Relaxed crystal structures

CuNbO3 (C2/m), relaxed in r2SCAN:
{"group": "C2/m", "cell": {"a": 9.545, "b": 8.549, "c": 6.746, "beta": 90.47}, "sites": [["Cu", "4g", 0, 0.1536, 0], ["Cu", "4i", 0.2184, 0, 0.2057], ["Nb", "4h", 0, 0.2015, 0.5], ["Nb", "4i", 0.2519, 0, 0.7297], ["O", "4i", 0.1287, 0, 0.4435], ["O", "4i", 0.3161, 0, 0.9803], ["O", "8j", 0.0956, 0.1636, 0.761], ["O", "8j", 0.131, 0.3381, 0.3913]]}

CuNbO3 (C2/m), relaxed in HSEsol:
{"group": "C2/m", "cell": {"a": 9.476, "b": 8.475, "c": 6.774, "beta": 89.05}, "sites": [["Cu", "4g", 0, 0.1619, 0], ["Cu", "4i", 0.222, 0, 0.2069], ["Nb", "4h", 0, 0.2009, 0.5], ["Nb", "4i", 0.2476, 0, 0.7248], ["O", "4i", 0.1296, 0, 0.4446], ["O", "4i", 0.3082, 0, 0.9706], ["O", "8j", 0.0916, 0.163, 0.7564], ["O", "8j", 0.1326, 0.3378, 0.3936]]}

Na2CaBi2Nb4O15 (Cmc21), relaxed in r2SCAN:
{"group": "Cmc2_1", "cell": {"a": 40.832, "b": 5.454, "c": 5.523}, "sites": [["Na", "8b", 0.1029, 0.2539, 0], ["Ca", "4a", 0, 0.2554, 0.0008], ["Bi", "8b", 0.2189, 0.2236, 0.0578], ["Nb", "8b", 0.0501, 0.2453, 0.4677], ["Nb", "8b", 0.148, 0.2474, 0.4878], ["O", "4a", 0, 0.1691, 0.4204], ["O", "8b", 0.0379, 0.4574, 0.7315], ["O", "8b", 0.053, 0.0582, 0.1363], ["O", "8b", 0.0943, 0.3192, 0.4542], ["O", "8b", 0.1491, 0.4675, 0.1846], ["O", "8b", 0.1361, 0.0246, 0.7366], ["O", "8b", 0.1926, 0.1782, 0.4657], ["O", "8b", 0.2498, -0.015, 0.2772]]}

CaNb2O4 (Pbcm), relaxed in r2SCAN:
{"group": "Pbcm", "cell": {"a": 5.058, "b": 11.898, "c": 5.844}, "sites": [["Ca", "4d", 0.1915, 0.0037, 0.25], ["Nb", "4c", 0.3439, 0.25, 0], ["Nb", "4d", 0.1597, 0.7464, 0.25], ["O", "4d", 0.4861, 0.8565, 0.25], ["O", "4d", 0.4941, 0.6402, 0.25], ["O", "8e", 0.0074, 0.1379, 0.5043]]}

ScNb2O6 (P21/c), relaxed in r2SCAN:
{"group": "P2_1/c", "cell": {"a": 9.665, "b": 4.84, "c": 10.379, "beta": 117.8}, "sites": [["Sc", "4e", 0.2501, 0.0232, 0.4924], ["Nb", "4e", 0.0682, -0.0003, 0.1463], ["Nb", "4e", 0.4061, -0.0275, 0.8257], ["O", "4e", 0.1082, 0.7762, 0.0033], ["O", "4e", 0.5927, 0.8234, -0.0027], ["O", "4e", 0.2688, 0.8024, 0.328], ["O", "4e", 0.0599, 0.2287, 0.3257], ["O", "4e", 0.439, 0.8168, 0.6745], ["O", "4e", 0.2397, 0.2067, 0.6778]]}
